Relaxed crystal structures

RbBiO3 (R-3), relaxed in r2SCAN:
{"group": "R-3", "cell": {"a": 5.737, "c": 19.349}, "sites": [["Rb", "6c", 0, 0, 0.3609], ["Bi", "6c", 0, 0, 0.1635], ["O", "18f", 0.3273, 0.07, 0.23]]}

KBiTeO6 (P312), relaxed in r2SCAN:
{"group": "P312", "cell": {"a": 5.412, "c": 5.936}, "sites": [["K", "1a", 0, 0, 0], ["Bi", "1d", "1/3", "2/3", 0.5], ["Te", "1f", "2/3", "1/3", 0.5], ["O", "6l", 0.393, 0.0235, 0.3107]]}

LiBiO3 (R-3), relaxed in r2SCAN:
{"group": "R-3", "cell": {"a": 5.458, "c": 14.463}, "sites": [["Li", "6c", 0, 0, 0.3671], ["Bi", "6c", 0, 0, 0.1522], ["O", "18f", 0.31, 0.0136, 0.2472]]}

KBiO3 (R-3c), relaxed in r2SCAN:
{"group": "R-3c", "cell": {"a": 5.69, "c": 36.619}, "sites": [["K", "12c", 0, 0, 0.0702], ["Bi", "12c", 0, 0, 0.169], ["O", "36f", 0.0086, 0.4024, 0.0332]]}

NaBiO3 (R-3c), relaxed in r2SCAN:
{"group": "R-3c", "cell": {"a": 5.573, "c": 32.612}, "sites": [["Na", "12c", 0, 0, 0.0695], ["Bi", "12c", 0, 0, 0.1712], ["O", "36f", 0.0161, 0.3869, 0.0365]]}

KBiO3 (Pn-3), relaxed in r2SCAN:
{"group": "Pn-3", "origin": 2, "cell": {"a": 10.038}, "sites": [["K", "4b", 0, 0, 0], ["K", "8e", 0.4058, 0.4058, 0.4058], ["Bi", "12g", 0.4099, 0.75, 0.25], ["O", "12f", 0.6103, 0.25, 0.25], ["O", "24h", 0.586, 0.253, 0.5375]]}

KBiO3 (P-31c), relaxed in r2SCAN:
{"group": "P-31c", "cell": {"a": 5.69, "c": 12.262}, "sites": [["K", "4f", "1/3", "2/3", 0.9585], ["Bi", "2a", 0, 0, 0.25], ["Bi", "2c", "1/3", "2/3", 0.25], ["O", "12i", 0.0659, 0.3349, 0.3493]]}
